Relaxed structures: amorphous Ti69Y19Zr12

A learned potential made each cell by melting and quenching, and DFT then relaxed it at 0 K.

A cell of the glass, with its volume free (Ti67Y18Zr12), relaxed in r2SCAN:
97
Lattice="12.6313 0 0 0 12.6313 0 0 0 12.6313" pbc="T T T"
Ti 8.87 2.944 0.139
Zr 6.329 5.025 0.321
Y 3.205 6.948 0.371
Ti 10.7 8.446 0.405
Y 7.861 7.744 0.554
Ti 8.871 10.731 0.631
Y 5.674 10.402 0.796
Y 1.244 4.491 1.009
Ti 2.178 11.645 1.11
Ti 9.876 0.537 1.349
Ti 6.325 2.26 1.291
Ti 12.068 11.673 1.385
Ti 2.179 1.694 1.462
Ti 10.985 3.705 1.628
Ti 11.551 6.365 2.004
Zr 0.615 8.928 1.972
Ti 8.699 5.09 2.064
Ti 3.984 3.894 2.201
Ti 3.37 9.448 2.337
Ti 4.442 0.454 2.431
Ti 7.429 12.369 2.412
Y 5.465 7.042 2.74
Ti 10.479 9.908 2.654
Zr 12.186 1.326 3.073
Ti 9.543 7.522 3.407
Zr 7.65 9.596 3.469
Y 8.787 2.321 3.64
Ti 2.391 7.223 3.595
Ti 2.128 12.309 3.656
Zr 5.969 3.715 3.926
Ti 9.853 12.198 3.962
Ti 3.246 2.302 4.241
Y 0.7 4.224 4.184
Ti 10.255 5.106 4.196
Ti 12.373 10.885 4.371
Y 4.982 10.603 4.471
Ti 6.109 0.681 4.719
Zr 12.266 7.666 4.707
Ti 3.526 5.151 4.758
Ti 7.556 6.223 4.784
Ti 2.08 9.635 4.952
Ti 10.004 9.683 5.402
Ti 4.728 7.655 5.476
Zr 0.756 0.988 5.683
Ti 7.943 11.369 5.872
Ti 3.517 0.214 5.999
Ti 7.406 8.608 6.147
Ti 7.982 4.085 6.194
Y 10.819 2.869 6.287
Ti 9.813 6.81 6.299
Ti 5.402 2.336 6.511
Ti 2.399 7.329 6.568
Zr 10.799 12.262 6.608
Ti 5.349 5.069 6.783
Ti 8.034 1.219 6.946
Ti 12.51 9.088 6.908
Ti 1.453 11.233 7.161
Y 2.596 3.26 7.331
Y 0.04 5.439 7.335
Ti 3.951 9.769 7.251
Ti 5.664 12.166 7.381
Ti 7.375 6.386 7.838
Ti 9.576 9.031 7.973
Ti 4.73 7.414 8.198
Ti 7.183 3.552 8.547
Ti 9.66 4.949 8.459
Ti 6.613 9.582 8.495
Ti 8.876 11.614 8.608
Ti 3.068 0.225 8.765
Y 12.617 1.358 8.771
Ti 11.817 10.921 8.96
Ti 4.815 2.281 9.207
Y 1.791 8.915 9.442
Ti 6.779 0.407 9.558
Y 11.307 7.219 9.653
Y 9.51 1.966 9.777
Ti 5.502 5.09 9.842
Ti 4.596 10.7 9.788
Y 2.576 5.701 9.894
Ti 8.182 7.715 10.078
Ti 10.05 9.628 10.533
Y 12.126 4.188 10.625
Zr 2.282 2.379 10.696
Ti 8.137 5.031 10.664
Ti 7.31 10.458 10.849
Zr 5.395 8.026 10.876
Zr 1.372 12.067 10.949
Ti 6.469 2.768 11.26
Ti 10.373 11.975 11.362
Y 4.437 0.425 11.865
Ti 12.593 9.989 11.902
Ti 2.921 9.871 12.099
Ti 7.722 0.286 12.218
Ti 0.124 7.124 12.15
Ti 10.182 5.707 12.317
Zr 12.077 1.485 12.425
Ti 4.052 3.648 12.371

A cell of the glass, with its volume free (Ti71Y20Zr12), relaxed in r2SCAN:
103
Lattice="12.9236 0 0 0 12.9236 0 0 0 12.9236" pbc="T T T"
Y 0.135 5.143 0.239
Ti 7.105 8.999 0.306
Ti 12.209 8.634 0.738
Ti 7.41 4.264 0.95
Ti 8.722 1.743 0.968
Zr 7.748 11.795 1.237
Ti 4.56 8.148 1.26
Ti 10.39 10.758 1.492
Ti 11.187 2.763 1.647
Y 10.265 6.047 1.661
Ti 12.264 12.867 1.804
Ti 0.82 2.148 1.934
Ti 1.052 10.595 2.134
Zr 3.902 5.609 2.321
Y 4.016 12.399 2.251
Ti 6.9 6.685 2.401
Zr 1.502 7.725 2.351
Ti 8.999 8.607 2.444
Ti 3.097 2.54 2.729
Ti 6.829 1.069 2.798
Ti 9.615 0.36 2.949
Ti 5.655 3.422 2.931
Ti 6.381 9.724 2.871
Ti 1.061 4.616 3.216
Zr 8.792 3.315 3.443
Ti 11.545 9.333 3.36
Ti 3.547 9.409 3.543
Ti 1.455 0.074 3.783
Ti 12.239 6.689 3.987
Ti 12.113 1.564 4.096
Ti 11.324 4.127 4.121
Ti 8.952 10.774 4.063
Ti 11.539 11.891 4.327
Zr 6.492 12.098 4.645
Ti 4.352 1.361 4.722
Ti 9.505 6.291 4.667
Ti 4.928 7.181 4.701
Ti 7.569 8.351 4.727
Ti 3.843 4.23 4.837
Zr 0.876 9.845 4.921
Ti 6.681 5.127 5.009
Ti 2.032 6.455 5.073
Ti 1.638 2.501 5.183
Ti 6.87 2.274 5.293
Ti 3.29 11.61 5.299
Ti 10.105 8.705 5.704
Ti 5.428 9.817 5.783
Y 9.443 0.58 5.949
Ti 12.92 4.961 6.042
Ti 3.137 8.668 6.219
Ti 0.562 12.569 6.354
Zr 9.284 3.827 6.492
Ti 12.667 7.757 6.485
Ti 7.938 6.928 6.944
Zr 11.443 10.836 6.939
Ti 5.449 12.857 6.88
Ti 4.852 2.782 7.062
Ti 4.476 5.689 7.211
Ti 10.563 6.154 7.227
Ti 2.901 0.7 7.316
Y 12.202 2.251 7.254
Ti 2.394 4.185 7.268
Y 7.958 10.578 7.428
Ti 1.837 6.819 7.772
Ti 5.449 8.03 7.815
Ti 3.675 10.882 7.828
Ti 6.942 4.565 7.956
Zr 1 10.048 8.181
Y 7.57 1.543 8.612
Y 10.588 8.684 9.012
Y 12.49 5.07 9.347
Ti 0.967 12.713 9.253
Y 10.767 0.061 9.381
Ti 3.201 8.558 9.403
Ti 8.763 6.029 9.453
Ti 5.523 10.21 9.545
Y 1.826 2.482 9.565
Ti 9.839 3.425 9.574
Zr 4.848 3.656 9.746
Y 4.62 0.413 9.9
Ti 5.954 6.343 9.929
Zr 3.033 5.736 9.981
Ti 7.565 8.438 10.365
Ti 2.786 11.007 10.373
Y 0.531 7.795 10.883
Y 8.058 11.511 10.86
Ti 7.447 4.142 11.034
Ti 8.934 1.657 11.294
Ti 10.633 6.422 11.409
Ti 4.801 8.27 11.526
Y 12.54 10.862 11.485
Y 12.132 2.12 11.644
Zr 9.751 9.048 12.167
Ti 9.79 4.037 12.354
Ti 7.975 6.562 12.515
Y 1.866 0.128 12.597
Y 3.087 3.507 12.636
Y 5.024 10.987 12.614
Ti 5.405 5.734 12.701
Ti 2.876 6.716 12.739
Ti 10.358 12.755 12.736
Y 5.86 1.657 12.794
Ti 2.258 9.466 12.886

A cell of the glass, with its volume free (Ti67Y18Zr12), relaxed in r2SCAN:
97
Lattice="12.6322 0 0 0 12.6322 0 0 0 12.6322" pbc="T T T"
Ti 2.13 2.641 0.522
Ti 3.923 4.714 0.532
Ti 10.361 5.822 0.474
Y 10.961 11.316 0.546
Ti 2.501 7.145 0.701
Y 11.789 3.115 0.899
Ti 0.007 7.204 0.901
Zr 6.165 8.152 0.924
Ti 7.274 1.782 1.068
Y 7.818 10.95 1.121
Ti 2.022 12.518 1.165
Y 3.627 9.986 1.282
Ti 9.855 8.328 1.414
Zr 4.399 1.666 1.887
Ti 6.296 4.259 1.91
Ti 8.088 6.383 2.033
Ti 1.496 4.913 2.09
Ti 8.997 3.649 2.393
Ti 4.503 6.529 2.522
Ti 12.398 0.498 2.788
Y 12.467 9.691 2.914
Zr 9.488 0.656 3.029
Ti 1.803 1.976 3.177
Ti 1.96 7.316 3.288
Y 5.595 11.77 3.255
Ti 3.887 4.06 3.354
Y 11.269 6.412 3.497
Ti 9.354 9.881 3.795
Zr 6.809 2.209 3.921
Ti 6.782 8.806 3.91
Ti 4.125 8.881 4.044
Y 11.572 3.12 4.328
Ti 6.527 6.002 4.274
Y 2.18 11.45 4.281
Ti 8.762 7.284 4.826
Ti 8.433 4.188 5.203
Ti 3.893 6.507 5.241
Y 1.646 4.534 5.334
Zr 10.997 11.68 5.314
Ti 8.087 12.126 5.284
Y 3.951 1.531 5.483
Y 0.88 8.199 5.813
Ti 0.6 0.977 5.913
Ti 9.602 1.643 5.878
Ti 5.522 4.247 5.863
Ti 10.682 8.767 6.166
Ti 8.18 9.566 6.345
Zr 5.581 11.128 6.258
Ti 6.028 8.019 6.524
Ti 6.995 1.947 6.614
Ti 3.5 8.911 6.624
Y 10.827 5.627 6.994
Ti 7.758 5.95 7.175
Ti 0.247 11.062 7.372
Zr 2.968 11.737 7.357
Ti 12.547 3.175 7.5
Ti 9.092 3.237 7.989
Zr 3.105 3.347 8.03
Ti 8.514 0.391 8.053
Ti 11.335 0.877 8.113
Zr 4.3 6.484 8.14
Ti 10.141 10.727 8.097
Zr 1.35 6.005 8.39
Ti 9.252 7.994 8.476
Ti 1.418 0.991 8.58
Ti 4.854 9.531 8.614
Ti 11.916 8.149 8.728
Ti 7.202 10.648 8.717
Ti 1.816 9.118 8.773
Y 6.109 4.024 9.012
Y 5.257 0.617 9.074
Ti 6.746 7.686 9.531
Ti 8.698 5.529 9.801
Ti 0.916 3.357 9.928
Ti 12.196 10.595 10.07
Ti 10.068 0.004 10.281
Zr 11.458 5.633 10.303
Ti 7.963 2.152 10.43
Ti 10.581 2.879 10.379
Ti 3.347 4.824 10.482
Y 2.758 11.265 10.682
Ti 3.075 2.005 10.759
Ti 0.941 7.511 10.835
Zr 8.924 9.925 10.806
Y 3.988 7.822 11.04
Ti 7.449 12.381 11.117
Ti 6.065 10.116 11.215
Y 0.175 0.726 11.447
Ti 11.078 8.346 11.514
Ti 6.269 5.596 11.841
Ti 5.456 2.82 11.851
Ti 8.382 7.318 11.901
Ti 1.078 4.999 12.074
Ti 8.544 4.042 12.347
Ti 4.819 0.128 12.358
Ti 0.818 9.73 12.453
Ti 9.468 1.341 12.585

A cell of the glass, with its volume free (Ti71Y20Zr12), relaxed in r2SCAN:
103
Lattice="12.9082 0 0 0 12.9082 0 0 0 12.9082" pbc="T T T"
Ti 8.406 3.897 0.289
Zr 4.653 5.864 0.387
Ti 9.073 8.335 0.488
Y 10.033 0.31 0.55
Ti 0.84 3.812 0.565
Y 0.787 11.302 0.719
Zr 2.924 8.856 0.847
Ti 7.224 1.609 1
Ti 0.183 1.361 1.123
Y 7.362 11.222 1.066
Y 4.087 12.047 1.165
Ti 7.225 6.522 1.455
Y 3.589 2.836 1.598
Ti 2.037 6.143 1.61
Ti 0.208 8.132 1.658
Zr 10.798 2.919 1.909
Ti 12.343 5.527 1.919
Ti 5.392 8.861 2.202
Y 10.744 10.518 2.246
Ti 6.538 4.048 2.26
Ti 9.225 5.156 2.555
Ti 10.598 7.488 2.816
Zr 8.053 8.674 3.244
Ti 0.41 3.146 3.261
Ti 4.899 6.051 3.254
Ti 11.768 0.629 3.398
Ti 8.422 2.491 3.489
Y 1.898 0.466 3.557
Y 5.723 0.987 3.603
Ti 2.935 7.871 3.644
Ti 3.863 10.584 3.688
Ti 9.047 12.625 3.786
Ti 2.413 4.932 3.932
Ti 6.47 10.863 4.033
Y 0.863 10.254 4.113
Ti 0.248 6.969 4.216
Ti 7.314 5.883 4.38
Y 11.105 4.696 4.835
Ti 5.473 8.384 4.821
Ti 5.578 3.879 5.05
Ti 11.241 9.036 5.047
Ti 3.112 2.686 5.298
Ti 10.228 1.802 5.43
Ti 9.383 7.241 5.532
Ti 8.851 10.207 5.522
Ti 3.929 6.237 5.768
Ti 3.999 12.792 5.761
Ti 7.689 0.95 5.92
Zr 11.274 12.034 5.853
Zr 0.254 2.096 6.027
Ti 8.286 3.741 5.995
Ti 1.728 7.992 6.21
Ti 3.656 10.091 6.279
Ti 1.032 4.998 6.4
Ti 6.22 11.427 6.596
Ti 1.457 12.032 6.716
Ti 6.337 5.835 6.911
Ti 7.232 8.521 6.856
Ti 5.153 2.034 7.03
Ti 11.972 6.971 7.031
Ti 12.558 9.864 7.187
Ti 8.801 12.028 7.542
Ti 3.68 4.205 7.596
Ti 2.543 1.538 7.718
Ti 11.209 4.023 7.716
Ti 9.89 8.748 7.75
Ti 9.201 5.99 7.845
Ti 9.312 1.834 8.154
Y 4.611 8.176 8.344
Ti 6.842 0.475 8.61
Y 12.082 0.703 8.633
Ti 2.082 9.675 8.563
Zr 3.832 12.151 8.573
Y 6.91 3.679 8.86
Y 1.761 6.586 8.946
Ti 10.732 10.955 9.119
Y 0.971 3.556 9.281
Ti 7.082 6.951 9.259
Y 7.105 10.352 9.424
Ti 12.242 8.697 9.501
Ti 0.776 11.285 9.534
Ti 4.356 2.317 9.7
Ti 11.626 5.949 9.696
Ti 9.481 4.602 10.144
Ti 4.819 5.358 10.13
Ti 9.069 12.73 10.426
Ti 9.513 7.598 10.473
Zr 3.783 10.503 11.071
Ti 8.301 2.179 11.173
Ti 3.56 7.543 11.243
Ti 11.778 11.897 11.316
Y 2.014 0.814 11.399
Ti 1.379 9.204 11.35
Y 5.922 0.162 11.476
Y 11.507 2.78 11.484
Ti 9.44 10.345 11.549
Zr 2.955 4.04 11.599
Ti 7.337 5.781 11.592
Zr 0.735 6.418 11.997
Y 6.32 8.594 12.07
Ti 5.869 3.354 12.155
Zr 11.613 8.88 12.282
Zr 10.449 5.793 12.658

A cell of the glass, with its volume free (Ti67Y18Zr12), relaxed in r2SCAN:
97
Lattice="12.6349 0 0 0 12.6349 0 0 0 12.6349" pbc="T T T"
Ti 6.056 1.143 0.116
Ti 12.31 3.615 0.074
Ti 2.072 5.045 0.294
Ti 0.661 8.885 0.25
Ti 12.177 6.287 0.397
Ti 6.419 7.829 0.434
Ti 3.607 8.84 0.389
Zr 10.73 1.174 0.462
Ti 8.359 3.13 0.705
Ti 3.569 2.725 0.847
Zr 8.966 10.008 1.231
Y 5.826 10.803 1.522
Ti 1.243 1.202 1.62
Ti 8.765 6.962 1.647
Ti 1.896 10.986 1.568
Ti 10.348 4.734 1.692
Ti 11.147 8.453 1.773
Ti 6.708 5.113 1.904
Ti 1.983 7.143 2.091
Ti 3.954 0.429 2.171
Zr 11.68 11.547 2.301
Ti 5.997 2.477 2.438
Ti 4.721 7.146 2.475
Y 8.349 0.321 2.609
Zr 0.959 4.186 2.731
Ti 3.877 4.78 2.713
Zr 11.262 2.088 3
Ti 3.607 9.37 3.272
Ti 8.565 3.423 3.498
Ti 11.894 6.371 3.505
Y 7.056 8.706 3.698
Zr 0.622 9.128 3.839
Ti 1.579 12.196 3.902
Ti 9.129 6.02 4.215
Y 3.135 2.303 4.395
Y 10.118 9.001 4.466
Ti 2.923 7.065 4.691
Y 6.094 5.547 4.817
Y 4.869 11.807 4.974
Ti 11.128 4.018 5.132
Ti 0.298 1.929 5.268
Ti 9.947 1.521 5.512
Y 6.544 2.19 5.519
Ti 0.835 5.309 5.522
Y 11.804 11.575 5.632
Ti 5.024 8.659 5.704
Y 8.186 11.437 5.69
Ti 2.608 9.86 5.77
Ti 10.937 6.41 6.272
Ti 8.735 4.59 6.405
Ti 0.377 8.074 6.576
Ti 1.918 0.223 6.708
Y 3.581 4.696 6.71
Zr 8.36 7.561 6.793
Ti 11.837 1.083 7.545
Ti 10.669 9.406 7.533
Ti 3.873 1.518 7.689
Ti 6.127 6.483 7.745
Ti 8.729 2.37 7.876
Ti 3.784 11.17 7.932
Zr 1.181 2.911 8.037
Ti 11.035 4.073 7.975
Y 3.204 7.885 8.042
Ti 1.195 10.336 8.017
Ti 9.662 12.276 8.142
Ti 0.497 5.962 8.154
Ti 6.087 3.447 8.296
Y 6.719 9.731 8.257
Y 6.557 0.318 8.526
Ti 8.39 5.02 9.011
Ti 10.526 6.668 9.008
Ti 1.999 0.165 9.489
Ti 11.85 11.482 9.456
Ti 7.987 7.481 9.836
Ti 9.571 9.748 9.819
Zr 12.316 8.574 9.865
Y 2.986 4.533 10.001
Ti 5.772 5.542 10.078
Y 11.117 1.954 10.201
Zr 4.475 1.859 10.484
Ti 12.577 5.245 10.478
Zr 7.769 2.697 10.608
Ti 5.17 8.128 10.641
Ti 1.873 10.253 10.81
Y 4.841 11.168 10.896
Zr 2.223 7.354 11.074
Y 8.586 12.322 11.328
Ti 1.535 2.184 11.42
Ti 10.137 4.79 11.442
Ti 7.439 9.537 11.442
Ti 7.705 5.646 11.95
Ti 9.974 7.793 11.912
Ti 0.421 12.32 11.988
Ti 11.124 10.498 12.101
Ti 2.92 0.125 12.295
Ti 5.742 3.772 12.271
Ti 4.493 6.097 12.591

A cell of the glass, with its volume free (Ti71Y20Zr12), relaxed in r2SCAN:
103
Lattice="12.9061 0 0 0 12.9061 0 0 0 12.9061" pbc="T T T"
Ti 1.717 6.282 0.211
Ti 6.8 4.355 0.262
Ti 4.922 6.139 0.54
Ti 5.899 12.651 0.73
Y 1.378 9.569 0.837
Ti 8.041 1.603 0.914
Ti 12.802 3.983 1.036
Ti 10.807 1.723 1.092
Ti 5.22 2.108 1.229
Y 9.693 4.51 1.582
Y 11.942 6.923 1.732
Ti 9.429 12.092 1.779
Y 0.205 12.715 1.826
Zr 9.081 8.953 1.974
Zr 2.286 2.687 2.131
Y 4.327 8.602 2.447
Zr 6.888 10.562 2.375
Ti 5.21 4.18 2.583
Y 7.196 6.578 2.592
Y 3.545 12.13 2.597
Ti 2.919 5.665 2.725
Ti 6.836 0.512 3.397
Ti 12.558 2.276 3.388
Y 11.496 10.197 3.432
Ti 9.522 1.201 3.488
Ti 7.651 3.111 3.467
Ti 0.38 4.806 3.703
Y 1.19 7.89 3.993
Ti 4.443 1.853 4.066
Ti 8.643 11.387 4.442
Ti 10.662 3.838 4.5
Ti 1.94 1.228 4.571
Y 10.281 7.127 4.59
Ti 5.75 11.186 4.788
Ti 2.665 3.87 4.922
Zr 7.478 8.707 4.892
Y 5.126 5.768 5.201
Y 1.685 11.116 5.21
Y 11.558 0.082 5.328
Ti 8.099 5.015 5.356
Ti 6.131 2.971 5.81
Y 4.171 8.934 5.852
Ti 8.853 2.416 6.005
Ti 0.096 3.283 6.03
Ti 3.994 0.035 6.159
Ti 12.402 5.881 6.225
Zr 7.061 0.15 6.268
Ti 2.197 6.136 6.381
Zr 0.364 8.537 6.87
Y 10.192 9.946 6.965
Ti 1.353 0.856 7.094
Ti 3.592 2.513 7.12
Ti 10.062 4.831 7.193
Ti 8.51 7.176 7.302
Ti 6.994 9.948 7.257
Ti 11.257 2.069 7.593
Ti 9.518 0.001 7.802
Ti 7.036 4.64 7.844
Ti 4.2 4.99 8.114
Ti 5.97 7.166 8.06
Ti 4.641 11.053 8.109
Ti 1.738 10.914 8.238
Ti 1.557 3.938 8.271
Ti 12.207 12.133 8.341
Ti 10.863 7.335 8.625
Y 6.021 1.591 8.732
Zr 3.192 8.132 8.669
Ti 8.891 2.627 8.839
Zr 0.618 6.362 8.855
Ti 3.167 0.204 9.145
Ti 11.649 4.038 9.282
Ti 7.481 11.748 9.282
Ti 12.441 9.56 9.473
Ti 0.622 1.751 9.563
Ti 8.781 5.686 9.685
Ti 10.909 1.142 10.009
Zr 8.568 8.539 10.014
Ti 5.701 9.322 10
Ti 10.144 11.218 9.971
Ti 3.373 2.785 10.056
Ti 3.24 10.456 10.332
Ti 5.755 4.202 10.455
Ti 3.116 5.789 10.574
Ti 6.11 6.662 10.807
Ti 5.354 11.991 10.784
Ti 1.362 8.178 11
Y 0.806 11.824 11.13
Ti 8.66 0.643 11.197
Ti 0.865 4.21 11.162
Ti 8.372 3.414 11.433
Y 11.553 6.338 11.466
Ti 6.132 1.72 11.646
Ti 11.095 3.303 11.857
Ti 3.723 8.032 12.127
Y 8.031 10.829 12.234
Zr 3.328 0.626 12.297
Ti 11.115 12.559 12.332
Ti 0.382 1.77 12.425
Zr 8.505 6.794 12.513
Y 11.161 9.477 12.509
Zr 3.464 3.899 12.648
Ti 6.203 8.571 12.818
Ti 4.188 10.664 12.831
